Relaxed structures: BeAs2

In BeAs2, one As atom in 16 (site 2 of 5) was replaced by P, Sb or Pb. All runs used one cell of 24 atoms, in which the atoms and the lattice relaxed.

BeAs2 (C2/c), relaxed in r2SCAN (our DFT code):
{"group": "C2/c", "cell": {"a": 10.703, "b": 10.702, "c": 8.358, "beta": 108.65}, "sites": [["As", "4e", 0, 0.0744, 0.75], ["As", "4e", 0, 0.4496, 0.25], ["As", "8f", 0.0797, 0.3125, 0.0702], ["As", "8f", 0.1691, 0.0628, 0.4275], ["As", "8f", 0.2383, 0.3122, 0.7505], ["Be", "8f", 0.0827, 0.1861, 0.5758], ["Be", "8f", 0.17, 0.439, 0.924]]}

BeAs2 (C2/c), relaxed in PBEsol (our DFT code):
{"group": "C2/c", "cell": {"a": 10.663, "b": 10.66, "c": 8.304, "beta": 108.69}, "sites": [["As", "4e", 0, 0.0757, 0.75], ["As", "4e", 0, 0.451, 0.25], ["As", "8f", 0.0795, 0.3127, 0.0688], ["As", "8f", 0.1695, 0.0626, 0.4287], ["As", "8f", 0.237, 0.3122, 0.7503], ["Be", "8f", 0.0826, 0.1862, 0.5756], ["Be", "8f", 0.17, 0.439, 0.9238]]}

BeAs2 (C2/c), relaxed in mBEEF (VASP):
{"group": "C2/c", "cell": {"a": 10.669, "b": 10.668, "c": 8.349, "beta": 108.61}, "sites": [["As", "4e", 0, 0.0741, 0.75], ["As", "4e", 0, 0.4492, 0.25], ["As", "8f", 0.0797, 0.3124, 0.0704], ["As", "8f", 0.169, 0.0629, 0.4273], ["As", "8f", 0.2386, 0.3123, 0.7506], ["Be", "8f", 0.0829, 0.1862, 0.5763], ["Be", "8f", 0.1698, 0.4389, 0.9239]]}

BeAs2 (C2/c), relaxed in HSE12s (our DFT code):
{"group": "C2/c", "cell": {"a": 10.657, "b": 10.657, "c": 8.358, "beta": 108.59}, "sites": [["As", "4e", 0, 0.074, 0.75], ["As", "4e", 0, 0.449, 0.25], ["As", "8f", 0.0798, 0.3124, 0.0712], ["As", "8f", 0.1689, 0.0629, 0.4266], ["As", "8f", 0.2388, 0.3123, 0.7506], ["Be", "8f", 0.0828, 0.1862, 0.576], ["Be", "8f", 0.1698, 0.4388, 0.9241]]}

P substituting for As (site 2 of 5) in BeAs2 (C2/c), 1 in 16, relaxed in r2SCAN (our DFT code):
24
Lattice="5.3308 -5.3323 -0.0021 5.3308 5.3323 -0.0021 -2.666 0 7.8924" pbc="T T T"
As 5.987 -1.99 0.534
Be 3.329 0.646 0.587
As 8.649 0.667 0.577
Be 6.013 3.334 0.592
As 2.132 2.01 1.947
As 4.664 -0.539 1.971
As 7.197 2.01 1.995
As 4.664 4.522 1.971
As 3.342 -1.99 3.408
Be 6 0.646 3.355
As 0.68 0.667 3.365
Be 3.315 3.334 3.35
Be 4.686 -3.353 4.537
As 7.333 -0.673 4.51
As 4.624 1.964 4.533
Be 2.03 -0.609 4.591
As 3.331 -4.539 5.917
As 0.788 -2.007 5.918
As 5.874 -2.007 5.917
P 3.331 0.576 5.917
Be 4.632 -0.609 7.244
Be 1.977 -3.353 7.298
As -0.671 -0.673 7.324
As 2.038 1.964 7.302

P substituting for As (site 2 of 5) in BeAs2 (C2/c), 1 in 16, relaxed in PBEsol (our DFT code):
24
Lattice="5.3102 -5.3115 -0.0015 5.3102 5.3115 -0.0015 -2.6548 0 7.8389" pbc="T T T"
As 5.965 -1.98 0.518
Be 3.316 0.645 0.584
As 8.613 0.661 0.566
Be 5.989 3.32 0.585
As 2.138 2.004 1.934
As 4.646 -0.523 1.958
As 7.155 2.004 1.983
As 4.646 4.489 1.958
Be 5.977 0.645 3.332
Be 3.304 3.32 3.331
As 3.328 -1.98 3.398
As 0.68 0.661 3.351
Be 4.668 -3.341 4.504
As 7.304 -0.669 4.471
As 4.608 1.954 4.493
Be 2.025 -0.605 4.564
As 3.319 -4.507 5.878
As 0.8 -1.999 5.878
As 5.838 -1.999 5.877
P 3.319 0.561 5.878
Be 4.613 -0.605 7.191
Be 1.97 -3.341 7.251
As -0.666 -0.669 7.284
As 2.03 1.954 7.263

P substituting for As (site 2 of 5) in BeAs2 (C2/c), 1 in 16, relaxed in mBEEF (VASP):
24
Lattice="5.3135 -5.3154 -0.0018 5.3135 5.3154 -0.0018 -2.6569 0 7.885" pbc="T T T"
As 5.967 -1.985 0.536
Be 3.32 0.645 0.588
As 8.621 0.665 0.578
Be 5.994 3.324 0.595
As 2.123 2.003 1.945
As 4.649 -0.541 1.969
As 7.176 2.003 1.994
As 4.649 4.511 1.969
Be 3.304 3.324 3.344
As 3.332 -1.985 3.403
Be 5.979 0.645 3.351
As 0.677 0.665 3.361
Be 4.67 -3.342 4.537
As 7.309 -0.671 4.508
As 4.609 1.96 4.531
Be 2.024 -0.61 4.587
As 3.321 -4.528 5.912
As 0.784 -2 5.912
As 5.858 -2 5.912
P 3.321 0.582 5.912
Be 4.618 -0.61 7.237
Be 1.972 -3.342 7.287
As -0.668 -0.671 7.316
As 2.033 1.96 7.293

P substituting for As (site 2 of 5) in BeAs2 (C2/c), 1 in 16, relaxed in HSE12s (our DFT code):
24
Lattice="5.3074 -5.3091 -0.0034 5.3074 5.3091 -0.0034 -2.6562 0 7.8962" pbc="T T T"
As 5.959 -1.982 0.54
Be 3.316 0.645 0.586
As 8.611 0.666 0.583
Be 5.986 3.319 0.592
As 2.118 2.002 1.945
As 4.643 -0.542 1.971
As 7.169 2.002 1.996
As 4.643 4.506 1.971
Be 3.3 3.319 3.349
As 3.328 -1.982 3.401
Be 5.971 0.645 3.356
As 0.676 0.666 3.358
Be 4.664 -3.338 4.54
As 7.3 -0.671 4.517
As 4.601 1.957 4.542
Be 2.021 -0.608 4.591
As 3.315 -4.523 5.919
As 0.778 -1.998 5.919
As 5.852 -1.998 5.919
P 3.315 0.578 5.919
Be 4.61 -0.608 7.246
Be 1.967 -3.338 7.298
As -0.67 -0.671 7.32
As 2.03 1.957 7.296

Sb substituting for As (site 2 of 5) in BeAs2 (C2/c), 1 in 16, relaxed in r2SCAN (our DFT code):
24
Lattice="5.3918 -5.393 0.0083 5.3918 5.393 0.0083 -2.6811 0 7.9704" pbc="T T T"
As 6.079 -2.047 0.6
Be 3.334 0.662 0.634
As 8.794 0.677 0.573
Be 6.077 3.41 0.628
As 4.722 -0.552 2.001
As 2.139 2.005 2.033
As 7.304 2.005 1.969
As 4.722 4.626 2.001
As 3.364 -2.047 3.402
As 0.649 0.677 3.429
Be 6.109 0.662 3.368
Be 3.366 3.41 3.374
Be 1.942 -0.728 4.515
As 4.789 2.092 4.488
Be 4.726 -3.38 4.609
As 7.422 -0.673 4.585
As 3.381 -4.595 5.986
As 0.825 -2.016 5.971
As 5.937 -2.016 6.001
Sb 3.381 0.518 5.986
Be 2.036 -3.38 7.364
As -0.66 -0.673 7.387
Be 4.82 -0.728 7.458
As 1.973 2.092 7.484

Sb substituting for As (site 2 of 5) in BeAs2 (C2/c), 1 in 16, relaxed in PBEsol (our DFT code):
24
Lattice="5.3702 -5.3704 0.0086 5.3702 5.3704 0.0086 -2.6698 0 7.9144" pbc="T T T"
As 6.058 -2.037 0.586
Be 3.322 0.657 0.631
As 8.76 0.675 0.558
Be 6.053 3.395 0.624
As 4.703 -0.536 1.987
As 2.145 1.995 2.021
As 7.26 1.995 1.953
As 4.703 4.595 1.987
Be 6.084 0.657 3.343
As 3.348 -2.037 3.388
As 0.646 0.675 3.417
Be 3.352 3.395 3.35
As 4.773 2.082 4.444
Be 1.932 -0.726 4.482
As 7.392 -0.669 4.543
Be 4.705 -3.362 4.576
As 3.368 -4.563 5.944
As 0.836 -2.008 5.932
Sb 3.368 0.501 5.944
As 5.9 -2.008 5.957
Be 2.031 -3.362 7.313
As -0.656 -0.669 7.346
Be 4.804 -0.726 7.407
As 1.963 2.082 7.445

Sb substituting for As (site 2 of 5) in BeAs2 (C2/c), 1 in 16, relaxed in mBEEF (VASP):
24
Lattice="5.3741 -5.3753 0.0076 5.3741 5.3753 0.0076 -2.6734 0 7.9641" pbc="T T T"
As 6.055 -2.04 0.598
Be 3.324 0.66 0.634
As 8.763 0.676 0.575
Be 6.058 3.397 0.631
As 4.706 -0.553 1.999
As 2.128 2 2.026
As 7.284 2 1.971
As 4.706 4.613 1.999
As 3.356 -2.04 3.399
As 0.648 0.676 3.422
Be 6.088 0.66 3.364
Be 3.354 3.397 3.366
Be 1.937 -0.726 4.512
As 4.77 2.084 4.484
Be 4.712 -3.369 4.609
As 7.398 -0.672 4.583
As 3.369 -4.583 5.981
As 0.817 -2.009 5.962
As 5.921 -2.009 5.999
Sb 3.369 0.517 5.981
Be 2.026 -3.369 7.352
As -0.66 -0.672 7.378
Be 4.801 -0.726 7.449
As 1.968 2.084 7.477

Sb substituting for As (site 2 of 5) in BeAs2 (C2/c), 1 in 16, relaxed in HSE12s (our DFT code):
24
Lattice="5.3678 -5.37 0.0064 5.3678 5.37 0.0064 -2.672 0 7.9733" pbc="T T T"
As 6.048 -2.039 0.605
Be 3.319 0.661 0.632
As 8.753 0.675 0.578
Be 6.049 3.395 0.628
As 4.7 -0.556 2
As 2.124 1.998 2.03
As 7.276 1.998 1.969
As 4.7 4.611 2
As 3.351 -2.039 3.394
As 0.646 0.675 3.422
Be 6.08 0.661 3.368
Be 3.35 3.395 3.371
Be 1.936 -0.726 4.516
As 4.764 2.083 4.496
Be 4.704 -3.365 4.61
As 7.388 -0.672 4.592
As 3.364 -4.58 5.986
As 0.814 -2.007 5.97
As 5.913 -2.007 6.002
Sb 3.364 0.52 5.986
Be 2.024 -3.365 7.362
As -0.66 -0.672 7.381
Be 4.792 -0.726 7.457
As 1.964 2.083 7.477

Pb substituting for As (site 2 of 5) in BeAs2 (C2/c), 1 in 16, relaxed in r2SCAN (our DFT code):
24
Lattice="5.3598 -5.403 -0.0084 5.3598 5.403 -0.0084 -2.6898 0 8.058" pbc="T T T"
As 8.727 0.7 0.519
As 6.033 -2.071 0.614
Be 3.307 0.694 0.639
Be 6.025 3.446 0.627
As 7.246 2.008 1.935
As 4.687 -0.543 2.006
As 4.687 4.671 2.006
As 2.129 2.008 2.077
As 3.341 -2.071 3.399
Be 6.068 0.694 3.373
Be 3.35 3.446 3.385
As 0.647 0.7 3.493
Be 1.852 -0.836 4.465
As 4.75 2.116 4.48
As 7.364 -0.657 4.609
Be 4.69 -3.379 4.661
As 3.342 -4.589 6.035
As 0.794 -2.007 6.034
As 5.891 -2.007 6.036
Pb 3.342 0.434 6.035
Be 1.995 -3.379 7.41
As -0.679 -0.657 7.461
Be 4.833 -0.836 7.605
As 1.935 2.116 7.591

Pb substituting for As (site 2 of 5) in BeAs2 (C2/c), 1 in 16, relaxed in PBEsol (our DFT code):
24
Lattice="5.3334 -5.379 -0.01 5.3334 5.379 -0.01 -2.679 0 8.0073" pbc="T T T"
As 8.682 0.697 0.498
As 6.003 -2.062 0.599
Be 3.29 0.689 0.637
Be 5.996 3.434 0.623
As 7.194 1.998 1.916
As 4.664 -0.525 1.992
As 4.664 4.642 1.992
As 2.134 1.998 2.068
Be 6.038 0.689 3.347
As 3.324 -2.062 3.384
Be 3.332 3.434 3.361
As 0.645 0.697 3.486
Be 1.839 -0.839 4.435
As 4.727 2.105 4.438
Be 4.664 -3.362 4.628
As 7.327 -0.652 4.566
As 3.324 -4.553 5.996
As 0.801 -1.998 6.002
As 5.848 -1.998 5.989
Pb 3.324 0.419 5.996
Be 1.984 -3.362 7.363
As -0.678 -0.652 7.425
Be 4.81 -0.839 7.556
As 1.922 2.105 7.553

Pb substituting for As (site 2 of 5) in BeAs2 (C2/c), 1 in 16, relaxed in mBEEF (VASP):
24
Lattice="5.3445 -5.3843 -0.0092 5.3445 5.3843 -0.0092 -2.6834 0 8.0438" pbc="T T T"
As 8.701 0.698 0.521
As 6.012 -2.061 0.609
Be 3.298 0.69 0.639
Be 6.011 3.432 0.628
As 7.229 2.002 1.936
As 4.674 -0.543 2.002
As 4.674 4.654 2.002
As 2.119 2.002 2.067
As 3.336 -2.061 3.394
Be 6.05 0.69 3.364
Be 3.336 3.432 3.376
As 0.646 0.698 3.482
Be 1.845 -0.836 4.455
As 4.736 2.108 4.471
As 7.342 -0.657 4.602
Be 4.677 -3.368 4.655
As 3.332 -4.577 6.024
As 0.79 -1.998 6.019
As 5.873 -1.998 6.028
Pb 3.332 0.446 6.024
Be 1.987 -3.368 7.392
As -0.678 -0.657 7.445
Be 4.818 -0.836 7.592
As 1.928 2.108 7.576
